Relaxed crystal structures

LaPtAl (P-62m), relaxed in r2SCAN:
{"group": "P-62m", "cell": {"a": 7.322, "c": 4.234}, "sites": [["La", "3f", 0.5766, 0, 0], ["Pt", "1a", 0, 0, 0], ["Pt", "2d", "1/3", "2/3", 0.5], ["Al", "3g", 0.2232, 0, 0.5]]}

LaPtAl (P4/nmm), relaxed in r2SCAN:
{"group": "P4/nmm", "origin": 2, "cell": {"a": 4.332, "c": 7.084}, "sites": [["La", "2c", 0.25, 0.25, 0.6561], ["Pt", "2c", 0.25, 0.25, 0.2032], ["Al", "2a", 0.75, 0.25, 0]]}

AcPtAl (P4/nmm), relaxed in r2SCAN:
{"group": "P4/nmm", "origin": 2, "cell": {"a": 4.345, "c": 7.645}, "sites": [["Ac", "2c", 0.25, 0.25, 0.6672], ["Pt", "2c", 0.25, 0.25, 0.1886], ["Al", "2a", 0.75, 0.25, 0]]}

LaPtAl (P213), relaxed in r2SCAN:
{"group": "P2_13", "cell": {"a": 6.624}, "sites": [["La", "4a", 0.1575, 0.1575, 0.1575], ["Pt", "4a", 0.4346, 0.4346, 0.4346], ["Al", "4a", 0.844, 0.844, 0.844]]}

LaPtGa (P213), relaxed in r2SCAN:
{"group": "P2_13", "cell": {"a": 6.601}, "sites": [["La", "4a", 0.1501, 0.1501, 0.1501], ["Pt", "4a", 0.4395, 0.4395, 0.4395], ["Ga", "4a", 0.8404, 0.8404, 0.8404]]}

LaPtAl (P21/c), relaxed in r2SCAN:
{"group": "P2_1/c", "cell": {"a": 5.492, "b": 6.136, "c": 8.665, "beta": 110.74}, "sites": [["La", "4e", 0.2987, 0.6117, 0.1272], ["Pt", "4e", 0.1335, 0.145, 0.2293], ["Al", "4e", 0.237, 0.0941, 0.968]]}

LaPtAl (P21/m), relaxed in r2SCAN:
{"group": "P2_1/m", "cell": {"a": 11.26, "b": 4.47, "c": 7.994, "beta": 101.33}, "sites": [["La", "2e", 0.8592, 0.25, 0.4171], ["La", "2e", 0.197, 0.25, 0.2443], ["La", "2e", 0.5224, 0.25, 0.1844], ["Pt", "2e", 0.6841, 0.25, 0.9317], ["Pt", "2e", 0.0225, 0.25, 0.789], ["Pt", "2e", 0.3565, 0.25, 0.5798], ["Al", "2e", 0.2567, 0.25, 0.8664], ["Al", "2e", 0.916, 0.25, 0.0448], ["Al", "2e", 0.5892, 0.25, 0.5858]]}

LaPtAl (P21/c), relaxed in r2SCAN:
{"group": "P2_1/c", "cell": {"a": 6.3, "b": 5.808, "c": 8, "beta": 113.32}, "sites": [["La", "4e", 0.3193, 0.6207, 0.1349], ["Al", "4e", 0.0917, 0.1034, 0.1969], ["Pt", "4e", 0.2791, 0.1319, 0.9673]]}
